Relaxed point defects in Zn2InSbN4 (Pmn21)

Each is one defect in a periodic cell, named by the atoms that it adds and removes. Nearby atoms may have rearranged, and its site needn't be the most stable one. Unless it was free, the lattice is the bulk crystal's, which may come from another functional.

One Zn vacancy (In8N32Sb8Zn15, charge -2), loosely relaxed in r2SCAN+rVV10:
63
Lattice="6.7695 5.7805 -5.4615 6.7695 -5.7805 -5.4615 -6.7695 5.7805 -5.4615" pbc="T T T"
N 6.775 4.883 -14.224
Zn 5.086 3.871 -13.658
Zn 8.465 3.87 -13.66
In 3.392 6.761 -13.621
N 6.797 1.063 -11.651
N 1.777 3.909 -11.704
N 4.995 3.813 -11.621
N 8.557 3.817 -11.617
N 1.793 9.579 -11.626
N 3.523 0.839 -11.498
N 10.128 0.905 -11.506
N 3.41 6.68 -11.466
Zn 5.081 1.913 -10.918
Zn 8.471 1.92 -10.912
In 0.033 4.711 -10.91
Sb 3.354 4.728 -10.924
In 6.765 4.792 -10.928
Zn 1.698 7.679 -10.933
In 0.033 10.604 -10.929
N 3.39 -1.067 -8.923
N 10.167 -1.044 -8.925
N 8.379 1.95 -8.872
N -1.621 1.96 -8.886
N 5.181 1.973 -8.88
N 3.392 4.734 -8.914
N -1.626 7.746 -8.891
N 1.599 7.744 -8.894
N 6.756 -0.895 -8.786
N 1.6 2.009 -8.825
N 6.781 4.882 -8.777
N -0.009 4.886 -8.748
In 3.351 1.013 -8.286
Zn 5.077 -1.919 -8.192
Zn 8.46 -1.921 -8.21
Sb 0.03 1.043 -8.208
Sb 6.765 1.005 -8.16
Zn -1.703 3.862 -8.192
Zn 1.696 3.862 -8.189
Zn 5.092 3.876 -8.189
Zn 8.463 3.867 -8.2
Sb -0.014 6.803 -8.186
In 3.394 6.777 -8.206
In -3.422 6.8 -8.118
N 6.643 -4.779 -6.197
N 4.982 -1.96 -6.154
N 0 1.03 -6.191
N 6.757 1.029 -6.162
N -1.757 3.765 -6.159
N 5.001 3.808 -6.152
N 3.388 0.903 -6.08
N 1.786 3.829 -6.139
Zn 5.066 -3.866 -5.462
Sb 3.388 -0.992 -5.455
Zn -1.671 1.888 -5.457
Zn 1.695 1.905 -5.488
Zn 5.06 1.908 -5.467
Sb -3.36 4.762 -5.469
In -0.007 4.796 -5.482
Sb 3.4 4.774 -5.458
N 3.383 -1.031 -3.457
N 1.595 1.957 -3.451
N -1.599 1.97 -3.434
Sb -0.002 1.019 -2.673

One In vacancy (In7N32Sb8Zn16, charge -3), relaxed in r2SCAN+rVV10:
63
Lattice="6.7695 5.7805 -5.4615 6.7695 -5.7805 -5.4615 -6.7695 5.7805 -5.4615" pbc="T T T"
N 6.772 4.87 -14.23
Zn 5.071 3.857 -13.635
Zn 8.473 3.857 -13.636
N 6.772 1.169 -11.662
N 1.814 3.766 -11.682
N 5.004 3.859 -11.608
N 8.54 3.858 -11.609
N 1.797 9.601 -11.624
N 3.392 0.898 -11.496
N 10.152 0.897 -11.497
N 3.398 6.677 -11.498
Zn 1.682 7.651 -10.951
Zn 1.654 1.982 -10.935
Zn 5.075 1.95 -10.931
Zn 8.469 1.95 -10.931
Sb 3.31 4.74 -10.95
In 6.773 4.795 -10.912
N 3.388 -1.056 -8.909
N 10.156 -1.056 -8.909
N 6.772 -0.879 -8.909
N -1.61 1.94 -8.893
N 1.615 1.941 -8.893
N 5.162 1.954 -8.905
N 8.381 1.954 -8.905
N 3.395 4.732 -8.936
N -1.612 7.749 -8.906
N 1.616 7.75 -8.907
N 6.772 4.871 -8.751
N 0.002 4.837 -8.32
Zn 5.152 -1.886 -8.17
Zn 8.391 -1.886 -8.171
Sb 0.003 1.011 -8.189
In 3.399 0.986 -8.193
In 10.144 0.986 -8.193
Zn 5.071 3.842 -8.2
Zn 8.474 3.842 -8.2
Zn -1.696 3.864 -8.245
Zn 1.7 3.865 -8.245
Sb 0.003 6.777 -8.212
In 3.387 6.77 -8.195
Sb 6.771 0.987 -8.145
N 6.772 -4.777 -6.172
N 4.96 -2.013 -6.219
N 0.002 1.058 -6.19
N 6.771 1.209 -6.219
N -1.817 3.779 -6.152
N 1.821 3.78 -6.153
N 4.978 3.821 -6.162
N 3.376 0.897 -6.037
In 0.002 4.837 -5.667
Zn 5.117 -3.799 -5.474
Sb 3.463 -1.04 -5.489
Zn -1.699 1.908 -5.455
Zn 1.704 1.909 -5.456
Zn 5.091 1.87 -5.489
In 6.772 4.735 -5.472
Sb -3.379 4.765 -5.442
Sb 3.384 4.765 -5.442
N 3.379 -1.048 -3.474
N -1.594 1.952 -3.427
N 1.598 1.952 -3.428
Sb 0.002 1.006 -2.705
In 3.385 0.99 -2.733

One interstitial In atom (In9N32Sb8Zn16, charge +1), loosely relaxed in r2SCAN+rVV10:
65
Lattice="6.7695 5.7805 -5.4615 6.7695 -5.7805 -5.4615 -6.7695 5.7805 -5.4615" pbc="T T T"
N 6.775 4.85 -14.245
Zn 5.077 3.896 -13.652
Zn 8.471 3.852 -13.689
In 3.362 6.773 -13.622
N 1.758 3.83 -11.651
N 8.556 3.819 -11.652
N 1.679 9.476 -11.706
N 6.849 0.953 -11.648
N 4.97 3.832 -11.65
N 3.362 0.789 -11.471
N 10.135 0.922 -11.539
N 3.362 6.65 -11.483
Zn 1.539 1.923 -11.131
Zn 5.183 1.925 -11.128
In 6.765 4.764 -10.983
Zn 8.469 1.922 -10.924
Sb 3.364 4.738 -10.92
Zn 1.662 7.614 -10.939
N 3.362 -1.211 -9.121
In 3.361 0.906 -9.112
N 1.432 2.024 -9.109
N 5.293 2.023 -9.106
N 10.133 -1.059 -8.895
N -1.653 1.894 -8.916
N 8.378 1.895 -8.916
N 3.362 4.705 -8.919
N 1.603 7.726 -8.92
N 6.719 -0.933 -8.782
N -0.041 4.875 -8.829
N 6.768 4.873 -8.829
N -1.548 7.759 -8.703
Sb -0.015 0.998 -8.251
Zn -1.655 3.781 -8.256
Zn 8.386 3.783 -8.256
Zn 1.601 3.88 -8.319
Zn 5.123 3.881 -8.318
Zn 5.021 -1.934 -8.229
Zn 8.42 -1.886 -8.192
Sb 6.741 0.997 -8.25
Sb 0.055 6.751 -8.159
In 3.364 6.759 -8.233
In 3.367 2.189 -6.927
N 6.646 -4.831 -6.19
N 4.941 -1.961 -6.191
N -0.011 1.019 -6.238
N 6.738 1.018 -6.237
N -1.719 3.699 -6.244
N 1.827 3.747 -6.164
N 4.902 3.748 -6.163
Sb -3.406 4.546 -5.665
Zn 5.031 -3.858 -5.463
In 6.733 -1.017 -5.521
Zn -1.707 1.836 -5.484
In -0.019 4.72 -5.466
In 6.749 4.718 -5.467
Sb 3.364 -1.051 -5.362
Sb 3.364 4.848 -5.403
N 3.366 0.943 -5.2
Zn 1.422 1.876 -5.194
Zn 5.306 1.873 -5.19
N -1.646 1.943 -3.463
N 3.365 -1.211 -3.361
N 1.506 1.976 -3.244
In 3.364 0.931 -2.849
Sb -0.099 0.968 -2.701

One interstitial In atom (In9N32Sb8Zn16, charge +2, atomic moments summing to 0.7 μB), loosely relaxed in r2SCAN+rVV10:
65
Lattice="6.7695 5.7805 -5.4615 6.7695 -5.7805 -5.4615 -6.7695 5.7805 -5.4615" pbc="T T T"
N 6.777 4.854 -14.244
Zn 8.434 3.803 -13.687
Zn 5.07 3.895 -13.631
In 3.364 6.802 -13.613
N 8.545 3.804 -11.665
N 1.664 9.445 -11.733
N 6.794 0.976 -11.62
N 1.755 3.806 -11.608
N 4.972 3.803 -11.61
N 3.365 0.736 -11.461
N 10.134 0.932 -11.514
N 3.366 6.65 -11.468
Zn 5.128 1.914 -11.052
Zn 1.605 1.917 -11.049
In 6.775 4.762 -10.979
Zn 8.456 1.918 -10.927
Sb 3.365 4.739 -10.907
Zn 1.653 7.595 -10.921
In 3.363 0.69 -9.165
N 3.364 -1.367 -9.136
N 10.133 -1.035 -8.859
N -1.618 1.905 -8.922
N 8.344 1.905 -8.92
N 1.623 1.991 -8.884
N 5.103 1.989 -8.884
N 3.362 4.693 -8.893
N 1.575 7.689 -8.906
N 6.719 -0.928 -8.781
N -0.089 4.896 -8.826
N 6.812 4.897 -8.827
N -1.6 7.767 -8.755
Zn -1.692 3.797 -8.287
Zn 8.413 3.798 -8.287
Zn 1.546 3.995 -8.307
Zn 5.179 3.993 -8.31
Zn 5.061 -1.981 -8.224
Zn 8.428 -1.885 -8.168
Sb -0.007 0.992 -8.207
Sb 6.733 0.99 -8.206
In 3.363 6.773 -8.207
Sb -0.004 6.771 -8.147
In 3.362 2.401 -7.156
N -1.709 3.664 -6.272
N 6.708 -4.801 -6.158
N 4.95 -1.977 -6.203
N -0.003 1.011 -6.212
N 6.733 1.013 -6.211
N 1.833 3.778 -6.167
N 4.892 3.781 -6.169
Sb -3.407 4.47 -5.699
N 3.365 0.974 -5.586
Zn 5.042 -3.863 -5.468
Sb 3.363 -1.027 -5.457
In 6.72 -1.017 -5.517
Zn -1.69 1.814 -5.46
In -0.032 4.72 -5.468
In 6.758 4.723 -5.469
Sb 3.362 4.863 -5.367
Zn 1.49 1.881 -5.252
Zn 5.24 1.886 -5.256
N 3.361 -1.13 -3.448
N -1.619 1.907 -3.445
N 1.557 1.987 -3.291
In 3.363 0.945 -2.827
Sb -0.04 0.991 -2.685
